Relaxed structures from a DFT study of Mo on W's site beside a vacancy of Se in free-standing monolayer 2H-WSe2

They can include metastable forms and reference structures, such as a clean host or a free molecule. Learned potentials proposed many of the starting structures, and made any amorphous part.

A slab (MoSe71W35, charge -2, net moment 2 μB), relaxed in r2SCAN+rVV10:
107
Lattice="19.7951 0 0 -9.8975 17.143 0 0 0 19" pbc="T T F"
Se 0 1.894 7.728
Se 3.308 1.909 7.843
Se 16.486 1.908 7.844
Se -1.66 4.769 7.838
Se 1.66 4.769 7.838
Se -8.235 16.178 7.838
Se 8.234 16.178 7.838
Se 6.6 1.908 7.918
Se 9.897 1.908 7.939
Se 13.195 1.908 7.918
Se 4.953 4.764 7.913
Se 8.249 4.763 7.942
Se 11.546 4.763 7.942
Se 14.842 4.764 7.913
Se -3.302 7.619 7.917
Se 0 7.628 7.897
Se 3.301 7.619 7.917
Se 6.599 7.621 7.941
Se 9.897 7.621 7.949
Se 13.195 7.621 7.941
Se -4.95 10.475 7.936
Se -1.651 10.481 7.924
Se 1.65 10.481 7.924
Se 4.949 10.475 7.937
Se 8.247 10.478 7.941
Se 11.547 10.478 7.941
Se -6.595 13.331 7.917
Se -3.295 13.33 7.925
Se 0 13.333 7.929
Se 3.294 13.33 7.925
Se 6.595 13.331 7.917
Se 9.897 13.336 7.914
Se -4.937 16.186 7.898
Se -1.644 16.19 7.925
Se 1.644 16.19 7.925
Se 4.936 16.186 7.898
Mo 0 0.051 9.435
W -1.583 2.825 9.433
W 1.583 2.825 9.433
W 3.284 0.014 9.52
W 16.511 0.014 9.521
W 0 5.686 9.516
W 6.595 -0.001 9.577
W 13.2 -0.001 9.578
W 4.923 2.851 9.557
W 8.239 2.854 9.599
W 11.555 2.854 9.599
W 14.872 2.851 9.558
W -3.28 5.695 9.557
W 3.279 5.696 9.557
W 6.59 5.711 9.596
W 9.897 5.713 9.609
W 13.205 5.711 9.596
W -4.941 8.567 9.597
W -1.646 8.568 9.575
W 1.645 8.568 9.575
W 4.94 8.567 9.597
W 8.245 8.576 9.609
W 11.549 8.576 9.609
W -6.597 11.438 9.597
W -3.296 11.43 9.594
W 0 11.426 9.59
W 3.295 11.43 9.594
W 6.596 11.438 9.597
W 9.897 11.443 9.595
W -8.249 14.315 9.556
W -4.948 14.292 9.577
W -1.651 14.287 9.591
W 1.65 14.287 9.591
W 4.947 14.292 9.577
W 8.249 14.315 9.557
W 0 17.141 9.595
Se 3.176 1.91 11.173
Se 6.559 1.902 11.243
Se 13.236 1.902 11.243
Se 16.619 1.91 11.174
Se -1.591 4.657 11.176
Se 1.591 4.657 11.175
Se 4.914 4.743 11.233
Se 14.881 4.743 11.233
Se -3.276 7.587 11.241
Se 0 7.57 11.213
Se 3.275 7.587 11.241
Se -6.612 13.368 11.241
Se 6.612 13.368 11.241
Se 9.897 13.38 11.23
Se -4.984 16.214 11.218
Se 4.984 16.214 11.218
Se -8.299 16.289 11.177
Se 8.299 16.288 11.178
Se 9.897 1.903 11.26
Se 8.236 4.756 11.265
Se 11.558 4.756 11.265
Se 6.586 7.614 11.264
Se 9.897 7.621 11.272
Se 13.208 7.614 11.264
Se -4.945 10.478 11.259
Se -1.647 10.464 11.252
Se 1.646 10.464 11.252
Se 4.944 10.478 11.259
Se 8.248 10.493 11.263
Se 11.547 10.493 11.263
Se -3.307 13.341 11.252
Se 0 13.332 11.254
Se 3.306 13.341 11.253
Se -1.66 16.194 11.253
Se 1.66 16.194 11.253

A slab (MoSe71W35), relaxed in rev-vdW-DF2:
107
Lattice="19.8263 0 0 -9.9132 17.1701 0 0 0 19" pbc="T T F"
Se -0.001 1.904 7.701
Se -1.666 4.752 7.85
Se 1.666 4.752 7.849
Se 3.285 1.93 7.854
Se 6.604 1.916 7.912
Se 9.913 1.914 7.928
Se 13.222 1.915 7.913
Se 16.54 1.929 7.855
Se 4.961 4.772 7.908
Se 8.262 4.772 7.933
Se 11.564 4.772 7.933
Se 14.865 4.771 7.909
Se -3.31 7.627 7.91
Se 0 7.635 7.89
Se 3.31 7.627 7.91
Se 6.611 7.632 7.932
Se 9.913 7.631 7.939
Se 13.215 7.631 7.932
Se -4.961 10.491 7.927
Se -1.655 10.493 7.915
Se 1.655 10.494 7.915
Se 4.961 10.492 7.927
Se 8.262 10.492 7.932
Se 11.564 10.491 7.932
Se -6.616 13.355 7.913
Se -3.307 13.354 7.916
Se 0 13.356 7.917
Se 3.307 13.355 7.916
Se 6.615 13.355 7.913
Se 9.913 13.352 7.91
Se -8.289 16.219 7.858
Se -4.957 16.217 7.893
Se -1.652 16.221 7.917
Se 1.653 16.221 7.917
Se 4.957 16.218 7.894
Se 8.289 16.218 7.859
W 3.264 0.016 9.535
W 16.562 0.016 9.536
Mo 0.001 0.122 9.476
W -1.54 2.809 9.467
W 1.539 2.809 9.466
W 0 5.686 9.53
W 6.596 0.007 9.587
W 9.913 0.002 9.601
W 13.231 0.007 9.588
W 4.926 2.861 9.576
W 8.25 2.86 9.607
W 11.576 2.86 9.608
W 14.9 2.86 9.578
W -3.289 5.702 9.576
W 3.29 5.702 9.575
W 6.601 5.72 9.607
W 9.913 5.722 9.618
W 13.225 5.719 9.607
W -4.95 8.579 9.606
W -1.65 8.573 9.585
W 1.65 8.573 9.585
W 4.95 8.579 9.606
W 8.26 8.586 9.617
W 11.566 8.586 9.617
W -3.305 11.447 9.6
W 0 11.444 9.595
W 3.306 11.447 9.6
W -6.612 11.456 9.607
W 6.611 11.456 9.606
W 9.913 11.457 9.607
W -8.274 14.336 9.578
W -4.966 14.318 9.587
W -1.656 14.311 9.596
W 1.656 14.312 9.596
W 4.967 14.318 9.587
W 8.273 14.335 9.578
Se 3.175 1.912 11.202
Se 16.651 1.912 11.203
Se -1.592 4.669 11.205
Se 1.593 4.668 11.204
Se 0 7.581 11.243
Se -5.001 16.243 11.246
Se 5.001 16.243 11.246
Se -8.321 16.316 11.208
Se 8.322 16.315 11.209
Se 6.57 1.908 11.271
Se 9.913 1.907 11.284
Se 13.256 1.907 11.272
Se 4.928 4.754 11.27
Se 8.251 4.764 11.292
Se 11.575 4.765 11.292
Se 14.898 4.754 11.271
Se -3.285 7.602 11.27
Se 3.285 7.602 11.27
Se 6.599 7.627 11.291
Se 9.913 7.632 11.299
Se 13.227 7.627 11.292
Se -4.955 10.495 11.284
Se -1.65 10.48 11.272
Se 1.65 10.48 11.272
Se 4.954 10.494 11.284
Se 8.261 10.505 11.291
Se 11.566 10.504 11.292
Se -6.625 13.387 11.271
Se -3.315 13.364 11.274
Se 0 13.355 11.275
Se 3.315 13.364 11.274
Se 6.624 13.386 11.272
Se 9.913 13.387 11.271
Se -1.665 16.222 11.274
Se 1.665 16.222 11.274

A slab (MoSe71W35, charge -1, net moment 1 μB), relaxed in rev-vdW-DF2:
107
Lattice="19.8263 0 0 -9.9132 17.1701 0 0 0 19" pbc="T T F"
Se 0 1.878 7.701
Se -1.661 4.766 7.844
Se 1.661 4.764 7.847
Se -8.254 16.192 7.824
Se 8.256 16.193 7.824
Se 3.267 1.932 7.876
Se 6.598 1.914 7.92
Se 9.913 1.914 7.939
Se 13.228 1.914 7.918
Se 16.559 1.932 7.874
Se 4.955 4.767 7.918
Se 8.259 4.767 7.943
Se 11.567 4.767 7.942
Se 14.871 4.768 7.916
Se -3.307 7.628 7.911
Se 3.307 7.627 7.912
Se 6.608 7.626 7.935
Se 9.913 7.624 7.943
Se 13.218 7.626 7.935
Se 0 7.652 7.882
Se -4.957 10.489 7.925
Se -1.655 10.501 7.913
Se 1.655 10.501 7.913
Se 4.957 10.488 7.926
Se 8.259 10.483 7.929
Se 11.567 10.484 7.928
Se -6.605 13.345 7.905
Se 6.606 13.345 7.904
Se 9.914 13.341 7.895
Se -3.304 13.358 7.916
Se 0 13.362 7.92
Se 3.304 13.357 7.915
Se -4.955 16.221 7.896
Se -1.652 16.224 7.923
Se 1.651 16.223 7.922
Se 4.956 16.221 7.894
Mo 0.002 0.038 9.426
W 3.262 0.005 9.534
W 16.565 0.005 9.533
W -1.486 2.859 9.475
W 1.485 2.856 9.478
W 0 5.714 9.527
W 6.595 0.004 9.593
W 9.913 0.001 9.609
W 13.231 0.004 9.592
W 4.921 2.859 9.582
W 8.246 2.856 9.616
W 11.58 2.856 9.615
W 14.906 2.859 9.58
W -3.281 5.706 9.577
W 3.281 5.705 9.579
W 6.595 5.718 9.613
W 9.913 5.718 9.624
W 13.231 5.718 9.612
W -4.947 8.579 9.606
W -1.648 8.582 9.582
W 1.649 8.582 9.583
W 4.947 8.579 9.607
W 8.258 8.582 9.618
W 11.569 8.582 9.617
W 0 11.449 9.595
W 9.913 11.45 9.598
W -6.609 11.451 9.602
W -3.304 11.451 9.599
W 3.305 11.45 9.599
W 6.609 11.451 9.602
W -8.267 14.326 9.559
W -4.964 14.317 9.584
W -1.655 14.313 9.599
W 1.656 14.313 9.599
W 4.965 14.317 9.584
W 8.268 14.326 9.559
Se 3.143 1.92 11.191
Se 16.683 1.922 11.189
Se -1.576 4.695 11.223
Se 1.575 4.694 11.224
Se 0 7.6 11.243
Se -5.006 16.24 11.246
Se 5.007 16.241 11.245
Se -8.33 16.298 11.196
Se 8.33 16.298 11.194
Se 6.562 1.904 11.28
Se 9.914 1.906 11.291
Se 13.265 1.904 11.278
Se 4.918 4.752 11.274
Se 8.248 4.763 11.297
Se 11.579 4.763 11.296
Se 14.908 4.752 11.272
Se -3.28 7.606 11.269
Se 3.28 7.606 11.27
Se 6.596 7.627 11.293
Se 9.913 7.631 11.299
Se 13.231 7.627 11.292
Se -4.953 10.495 11.281
Se -1.65 10.486 11.271
Se 1.65 10.486 11.272
Se 4.954 10.495 11.282
Se 8.261 10.504 11.286
Se 11.565 10.504 11.286
Se -6.627 13.384 11.263
Se -3.317 13.365 11.274
Se 0 13.357 11.277
Se 3.317 13.365 11.274
Se 6.628 13.384 11.262
Se 9.913 13.385 11.252
Se -1.666 16.221 11.28
Se 1.667 16.221 11.28
